Relaxed crystal structures

K2Nb2F11 (I4/mmm), relaxed in r2SCAN:
{"group": "I4/mmm", "cell": {"a": 6.522, "c": 12.545}, "sites": [["K", "4c", 0, 0.5, 0], ["Nb", "4e", 0, 0, 0.1671], ["F", "2a", 0, 0, 0], ["F", "4e", 0, 0, 0.3138], ["F", "16m", 0.206, 0.206, 0.1357]]}

KLu2F7 (Cmmm), relaxed in r2SCAN:
{"group": "Cmmm", "cell": {"a": 5.84, "b": 6.175, "c": 8.122}, "sites": [["K", "2b", 0.5, 0, 0], ["Lu", "4k", 0, 0, 0.2807], ["F", "2a", 0, 0, 0], ["F", "8m", 0.25, 0.25, 0.2153], ["F", "4h", 0.213, 0, 0.5]]}

K3Al2F9 (P4/mmm), relaxed in r2SCAN:
{"group": "P4/mmm", "cell": {"a": 3.584, "c": 15.478}, "sites": [["K", "1c", 0.5, 0.5, 0], ["K", "2h", 0.5, 0.5, 0.3958], ["Al", "2g", 0, 0, 0.1999], ["F", "2g", 0, 0, 0.0852], ["F", "2g", 0, 0, 0.3146], ["F", "4i", 0, 0.5, 0.1999], ["F", "1b", 0, 0, 0.5]]}
